Relaxed crystal structures

CuSnSbTe3 (R3m), no spin, relaxed in r2SCAN+rVV10:
{"group": "R3m", "cell": {"a": 4.36, "c": 32.087}, "sites": [["Te", "3a", 0, 0, 0], ["Sn", "3a", 0, 0, 0.3945], ["Te", "3a", 0, 0, 0.7865], ["Sb", "3a", 0, 0, 0.1799], ["Te", "3a", 0, 0, 0.5647], ["Cu", "3a", 0, 0, 0.6455]]}
